Relaxed surfaces of YHf2Ir2 (I4/mmm)

Miller indices refer to the conventional cell with roughly a = 4.4 Å, c = 10.9 Å. A slab's termination, or an adsorbate's site, needn't be the most stable one. Unless it was free, the lattice is the bulk crystal's, which may come from another functional.

A (001) slab (6 Hf, 6 Ir and 3 Y atoms), relaxed in r2SCAN with the first 5 atoms held:
15
Lattice="4.4482 0 0 0 4.4482 0 0 0 30.4506" pbc="T T F"
Y 2.224 2.224 13.121
Ir 0 0 14.384
Hf 2.224 0 15.857
Hf 0 2.224 15.857
Ir 2.224 2.224 17.329
Y 0 0 7.942
Ir 2.224 2.224 8.91
Hf 2.224 0 10.376
Hf 0 2.224 10.376
Ir 0 0 11.813
Y 0 0 18.611
Ir 2.224 2.224 19.876
Hf 2.224 0 21.364
Hf 0 2.224 21.364
Ir 0 0 22.706

A (001) slab (12 Hf, 12 Ir and 6 Y atoms), relaxed in r2SCAN:
30
Lattice="4.4482 0 0 0 8.8964 0 0 0 31.7137" pbc="T T F"
Y 0 8.885 7.953
Ir 2.224 1.987 8.917
Ir 2.224 6.912 8.922
Hf 2.224 4.45 10.153
Hf 0 2.201 10.368
Hf 0 6.698 10.379
Hf 2.224 0.003 10.516
Ir 0 4.445 11.711
Ir 0 0.006 11.909
Y 2.224 2.339 13.128
Y 2.224 6.57 13.145
Ir 0 4.436 14.349
Ir 0 0.008 14.423
Hf 2.224 0.011 15.859
Hf 0 2.234 15.862
Hf 2.224 4.438 15.852
Hf 0 6.661 15.854
Ir 2.224 6.665 17.291
Ir 2.224 2.236 17.365
Y 0 0.102 18.569
Y 0 4.334 18.585
Ir 2.224 6.666 19.805
Ir 2.224 2.228 20.003
Hf 0 6.669 21.198
Hf 2.224 4.471 21.346
Hf 2.224 8.871 21.335
Hf 0 2.223 21.56
Ir 0 4.685 22.797
Ir 0 8.657 22.791
Y 2.224 6.683 23.76

A (103) slab (12 Hf, 12 Ir and 6 Y atoms), relaxed in r2SCAN:
30
Lattice="4.4482 0 0 -2.2241 8.6287 0 0 0 30.8128" pbc="T T F"
Hf 2.224 1.617 7.555
Ir 0 7.651 7.995
Ir 0 2.51 8.721
Y 2.224 4.811 8.661
Hf 2.224 8.553 9.012
Hf 0 6.903 10.486
Ir 0 4.256 10.72
Y 2.224 1.781 11.065
Ir 2.224 7.861 11.592
Hf 2.224 5.216 11.926
Hf 0 3.456 13.271
Ir 0 0.811 13.563
Y 0 6.93 14.042
Ir 2.224 4.397 14.43
Hf 2.224 1.745 14.679
Hf 0 0.063 16.134
Ir 2.224 6.04 16.383
Y 0 3.507 16.771
Ir 2.224 0.997 17.25
Hf 0 6.981 17.542
Hf 2.224 5.221 18.886
Ir 2.224 2.576 19.221
Y 0 0.027 19.748
Ir 0 6.181 20.093
Hf 0 3.534 20.326
Hf 2.224 1.884 21.8
Ir 0 7.927 22.092
Y 2.224 5.626 22.152
Ir 0 2.787 22.817
Hf 0 0.192 23.258

A (101) slab (16 Hf, 16 Ir and 8 Y atoms), relaxed in r2SCAN:
40
Lattice="4.4482 0 0 0 11.812 0 0 0 31.783" pbc="T T F"
Y 0 11.389 8.301
Hf 0 8.197 8.601
Hf 2.224 2.562 8.692
Ir 2.224 9.607 9.138
Ir 0 3.847 9.385
Ir 2.224 0.379 10.093
Ir 0 6.217 10.3
Hf 2.224 7.591 10.743
Hf 0 1.741 10.763
Y 2.224 4.254 11.714
Y 0 10.091 11.652
Hf 2.224 0.839 12.783
Hf 0 6.807 12.845
Ir 0 2.208 13.375
Ir 2.224 8.15 13.358
Ir 0 4.562 14.309
Ir 2.224 10.478 14.305
Hf 0 0.002 14.85
Hf 2.224 5.934 14.868
Y 2.224 2.546 15.851
Y 0 8.471 15.932
Hf 0 5.084 16.915
Hf 2.224 11.015 16.933
Ir 0 0.539 17.478
Ir 2.224 6.455 17.474
Ir 0 2.868 18.425
Ir 2.224 8.809 18.408
Hf 2.224 4.211 18.938
Hf 0 10.178 19
Y 2.224 0.927 20.131
Y 0 6.763 20.069
Hf 0 3.427 21.04
Hf 2.224 9.277 21.02
Ir 2.224 4.801 21.483
Ir 0 10.638 21.69
Ir 2.224 7.171 22.398
Ir 0 1.411 22.645
Hf 0 8.455 23.091
Hf 2.224 2.82 23.182
Y 2.224 11.44 23.482

A (105) slab (24 Hf, 24 Ir and 12 Y atoms), relaxed in r2SCAN:
60
Lattice="4.4482 0 0 0 24.7872 0 0 0 27.0822" pbc="T T F"
Ir 0 15.222 7.706
Hf 2.224 4.966 8.045
Ir 2.224 2.305 8.111
Hf 0 17.771 8.092
Y 0 24.654 8.269
Hf 2.224 15.655 8.95
Hf 0 3.106 9.265
Ir 0 5.685 9.332
Ir 2.224 18.2 9.482
Ir 0 10.763 9.608
Y 2.224 7.851 9.724
Hf 0 13.502 9.736
Y 0 20.711 9.939
Ir 2.224 23.402 10.015
Hf 2.224 1.201 10.438
Hf 2.224 11.458 10.753
Ir 2.224 14.109 11.134
Y 0 16.845 11.351
Hf 0 24.011 11.402
Ir 0 1.885 11.65
Y 2.224 4.477 11.573
Ir 0 6.885 11.707
Ir 2.224 19.484 11.742
Hf 0 9.539 11.901
Hf 2.224 22.056 12.318
Hf 2.224 7.623 13.053
Ir 2.224 10.28 13.148
Y 0 12.823 13.136
Hf 0 20.043 13.181
Ir 2.224 15.357 13.429
Ir 0 22.663 13.653
Y 2.224 0.41 13.946
Ir 0 2.953 13.935
Hf 2.224 17.977 13.901
Hf 0 5.61 14.029
Hf 0 15.964 14.764
Hf 2.224 3.694 15.182
Ir 0 18.536 15.34
Ir 2.224 6.348 15.375
Ir 2.224 11.348 15.433
Y 0 8.756 15.509
Hf 2.224 14.009 15.68
Y 2.224 21.175 15.731
Ir 0 23.911 15.949
Hf 0 1.775 16.33
Hf 0 12.032 16.644
Ir 0 14.618 17.068
Y 2.224 17.309 17.144
Hf 2.224 24.518 17.346
Y 0 5.382 17.358
Ir 2.224 2.469 17.475
Ir 0 19.821 17.6
Ir 2.224 7.548 17.75
Hf 2.224 10.127 17.817
Hf 0 22.365 18.132
Y 2.224 13.366 18.813
Hf 0 8.267 19.037
Ir 0 10.928 18.971
Hf 2.224 20.249 18.99
Ir 2.224 22.798 19.377

A (102) slab (24 Hf, 24 Ir and 12 Y atoms), relaxed in r2SCAN:
60
Lattice="4.4482 0 0 0 28.2053 0 0 0 25.6543" pbc="T T F"
Hf 0 24.244 7.574
Hf 0 10.499 7.824
Y 0 27.413 8.085
Ir 2.224 25.444 8.461
Ir 0 7.961 8.569
Ir 0 21.881 8.706
Ir 2.224 11.451 8.931
Hf 2.224 2.123 9.166
Hf 2.224 16.237 9.265
Hf 2.224 8.958 9.44
Hf 2.224 23.052 9.454
Y 2.224 5.361 9.671
Y 2.224 19.518 9.8
Ir 2.224 27.848 9.963
Ir 0 3.289 10.123
Ir 2.224 13.737 10.143
Ir 0 17.347 10.263
Hf 0 0.845 10.961
Hf 0 14.877 11.011
Y 0 25.315 10.971
Y 0 11.256 11.076
Hf 0 7.657 11.176
Hf 0 21.785 11.287
Ir 0 5.136 11.966
Ir 2.224 8.84 12.099
Ir 0 19.264 12.073
Ir 2.224 22.949 12.123
Hf 2.224 27.541 12.605
Hf 2.224 13.471 12.727
Y 2.224 16.938 12.8
Y 2.224 2.849 12.854
Hf 2.224 6.316 12.928
Hf 2.224 20.452 13.05
Ir 2.224 25.043 13.532
Ir 0 0.523 13.582
Ir 2.224 10.947 13.556
Ir 0 14.651 13.688
Hf 0 26.207 14.367
Hf 0 12.13 14.478
Hf 0 4.91 14.643
Y 0 8.531 14.578
Hf 0 18.942 14.693
Y 0 22.677 14.684
Ir 0 2.44 15.391
Ir 2.224 6.05 15.511
Ir 0 16.498 15.531
Ir 2.224 20.144 15.691
Y 2.224 0.269 15.854
Y 2.224 14.426 15.984
Hf 2.224 10.829 16.214
Hf 2.224 24.941 16.2
Hf 2.224 3.55 16.39
Hf 2.224 17.664 16.488
Ir 2.224 8.336 16.723
Ir 0 26.112 16.948
Ir 0 11.826 17.085
Ir 2.224 22.548 17.193
Y 0 20.579 17.569
Hf 0 9.288 17.831
Hf 0 23.748 18.08
